Relaxed structures: Pnma BaBr2(001) on P3221 SiO2(10-10)

2 cells of BaBr2(001) on 3 of SiO2(10-10), with [010] along [1-210]; the film is strained by −1.3% and −2.0% in the plane and +1.6% along its normal. The learned potential PET-MAD placed the film on the substrate, for up to three pairs of terminations. DFT then relaxed up to 6 Å on each side of the interface, with the rest of the substrate held and the rest of the film rigid, and the same atoms of each slab alone.

The strained slab of Pnma BaBr2(001) alone (16 Ba and 32 Br atoms), relaxed in r2SCAN+rVV10:
48
Lattice="4.874 0 0 0 16.1483 0 0 0 32" pbc="T T F"
Br 1.646 6.633 6.691
Br 1.646 14.702 6.677
Br 4.083 1.513 7.492
Ba 4.082 4.747 7.459
Br 4.083 9.59 7.484
Ba 4.082 12.824 7.458
Br 1.646 3.786 9.22
Br 1.646 11.86 9.221
Ba 1.646 0.606 9.508
Ba 1.648 8.678 9.504
Br 4.083 6.481 10.189
Br 4.083 14.556 10.196
Br 4.08 2.447 11.749
Br 4.08 10.521 11.749
Ba 1.645 4.684 12.277
Ba 1.645 12.758 12.277
Br 1.643 7.9 12.774
Br 1.643 15.974 12.774
Br 4.082 5.574 14.195
Br 4.082 13.648 14.195
Ba 4.08 0.717 14.688
Ba 4.08 8.792 14.688
Br 1.644 2.953 15.216
Br 1.644 11.027 15.216
Br 1.647 6.995 16.791
Br 1.647 15.069 16.791
Ba 4.081 4.76 17.321
Ba 4.081 12.834 17.321
Br 4.084 1.542 17.811
Br 4.084 9.617 17.811
Br 1.644 3.867 19.232
Br 1.644 11.942 19.232
Ba 1.646 0.651 19.729
Ba 1.646 8.726 19.729
Br 4.083 6.489 20.254
Br 4.083 14.563 20.254
Br 4.075 2.45 21.809
Br 4.075 10.524 21.809
Ba 1.635 4.647 22.494
Ba 1.635 12.721 22.494
Br 1.639 7.824 22.783
Br 1.639 15.898 22.783
Ba 4.075 0.711 24.545
Br 4.075 5.553 24.517
Ba 4.075 8.785 24.545
Br 4.075 13.627 24.517
Br 1.641 2.591 25.323
Br 1.641 10.665 25.323

The interface (16 Ba, 32 Br, 90 O and 45 Si atoms), relaxed in r2SCAN+rVV10:
183
Lattice="4.874 0 0 0 16.1483 0 0 0 53.76" pbc="T T F"
O 0.984 3.945 6.561
O 0.984 9.328 6.561
O 0.984 14.711 6.561
O 2.753 0.761 6.799
O 2.753 6.143 6.799
O 2.753 11.526 6.799
Si 1.468 5.165 7.35
Si 1.468 10.547 7.35
Si 1.468 15.93 7.35
Si 3.839 1.584 7.568
Si 3.839 6.967 7.568
Si 3.839 12.349 7.568
O 0.406 1.032 7.656
O 0.406 6.415 7.656
O 0.406 11.797 7.656
O 3.558 2.802 8.512
O 3.558 8.185 8.512
O 3.558 13.568 8.512
O 1.97 4.863 8.914
O 1.97 10.246 8.914
O 1.97 15.629 8.914
Si 2.636 3.586 9.61
Si 2.636 8.969 9.61
Si 2.636 14.352 9.61
O 1.626 2.469 10.185
O 1.626 7.852 10.185
O 1.626 13.235 10.185
O 3.572 4.16 10.796
O 3.572 9.543 10.796
O 3.572 14.926 10.796
O 4.532 1.18 11.319
O 4.532 6.563 11.319
O 4.532 11.946 11.319
Si 1.129 1.802 11.564
Si 1.129 7.185 11.564
Si 1.129 12.568 11.564
Si 3.569 0 11.865
Si 3.569 5.383 11.865
Si 3.569 10.765 11.865
O 2.092 0.604 12.091
O 2.092 5.987 12.091
O 2.092 11.37 12.091
O 1.107 2.984 12.659
O 1.107 8.367 12.659
O 1.107 13.75 12.659
O 4.112 4.779 13.257
O 4.112 10.161 13.257
O 4.112 15.544 13.257
Si 0.173 3.588 13.825
Si 0.173 8.971 13.825
Si 0.173 14.354 13.825
O 4.112 2.398 14.394
O 4.112 7.781 14.394
O 4.112 13.164 14.394
O 1.107 4.193 14.992
O 1.107 9.575 14.992
O 1.107 14.958 14.992
O 2.092 1.19 15.56
O 2.092 6.573 15.56
O 2.092 11.956 15.56
Si 3.569 1.794 15.786
Si 3.569 7.177 15.786
Si 3.569 12.56 15.786
Si 1.132 0 16.086
Si 1.132 5.383 16.086
Si 1.132 10.765 16.086
O 4.529 0.604 16.312
O 4.529 5.987 16.312
O 4.529 11.37 16.312
O 3.544 2.984 16.88
O 3.544 8.367 16.88
O 3.544 13.75 16.88
O 1.675 4.779 17.478
O 1.675 10.161 17.478
O 1.675 15.544 17.478
Si 2.61 3.588 18.046
Si 2.61 8.971 18.046
Si 2.61 14.354 18.046
O 1.675 2.398 18.615
O 1.675 7.781 18.615
O 1.675 13.164 18.615
O 3.544 4.193 19.213
O 3.544 9.575 19.213
O 3.544 14.958 19.213
O 4.529 1.19 19.781
O 4.529 6.573 19.781
O 4.529 11.956 19.781
Si 1.132 1.794 20.007
Si 1.132 7.177 20.007
Si 1.132 12.56 20.007
Si 3.569 0 20.307
Si 3.569 5.383 20.307
Si 3.569 10.765 20.307
O 2.092 0.604 20.533
O 2.092 5.987 20.533
O 2.092 11.37 20.533
O 1.107 2.984 21.101
O 1.107 8.367 21.101
O 1.107 13.75 21.101
O 4.126 4.774 21.69
O 4.102 10.176 21.705
O 4.068 15.502 21.705
Si 0.145 8.958 22.235
Si 0.2 3.613 22.309
Si 0.171 14.343 22.262
O 4.091 7.725 22.68
O 4.087 2.38 22.813
O 4.188 13.139 22.941
O 1.181 15.005 23.326
O 1.018 9.57 23.449
O 1.042 4.166 23.553
O 1.999 6.444 23.609
Si 3.45 7.029 23.97
O 2.119 1.148 24.247
Si 3.613 1.758 24.206
O 2.3 11.738 24.189
Si 3.679 12.562 24.363
O 4.3 5.791 24.545
Si 1.127 16.046 24.546
Si 1.042 5.554 24.61
Si 1.182 10.661 24.617
O 4.553 0.567 24.731
O 4.725 11.493 24.992
O 3.345 8.222 25.095
O 3.659 2.949 25.345
O 3.549 13.827 25.369
O 1.596 4.616 25.902
O 1.131 7.004 25.868
O 1.389 15.199 25.888
O 1.467 9.787 25.983
Si 2.065 8.245 26.083
Si 2.581 3.503 26.367
Si 2.443 14.145 26.533
O 1.971 12.819 27.21
O 2.53 2.877 27.776
Br 3.279 15.712 28.019
Br 2.865 8.373 28.21
Ba 0.598 11.098 28.404
Ba 0.311 2.225 29.131
Br 0.293 5.443 29.378
Br 0.529 13.844 29.829
Br 2.943 11.037 30.709
Br 2.763 2.966 31.046
Ba 2.758 6.168 31.479
Ba 2.949 14.135 31.679
Br 0.379 0.45 32.131
Br 0.38 8.407 32.065
Br 0.393 4.321 33.611
Br 0.393 12.396 33.611
Ba 2.832 2.085 34.139
Ba 2.832 10.159 34.139
Br 2.83 6.943 34.637
Br 2.83 15.017 34.637
Br 0.395 1.195 36.058
Br 0.395 9.269 36.058
Ba 0.393 6.051 36.551
Ba 0.393 14.125 36.551
Br 2.831 3.815 37.079
Br 2.831 11.889 37.079
Br 2.834 7.848 38.653
Br 2.834 15.922 38.653
Ba 0.394 2.009 39.183
Ba 0.394 10.083 39.183
Br 0.397 5.226 39.673
Br 0.397 13.3 39.673
Br 2.831 2.901 41.094
Br 2.831 10.975 41.094
Ba 2.833 6.117 41.591
Ba 2.833 14.191 41.591
Br 0.396 0.28 42.116
Br 0.396 8.354 42.116
Br 0.388 4.319 43.671
Br 0.388 12.393 43.671
Ba 2.822 2.122 44.356
Ba 2.822 10.196 44.356
Br 2.826 7.019 44.645
Br 2.826 15.094 44.645
Br 0.388 1.216 46.379
Ba 0.388 6.057 46.407
Br 0.388 9.29 46.379
Ba 0.388 14.132 46.407
Br 2.828 4.178 47.185
Br 2.828 12.252 47.185
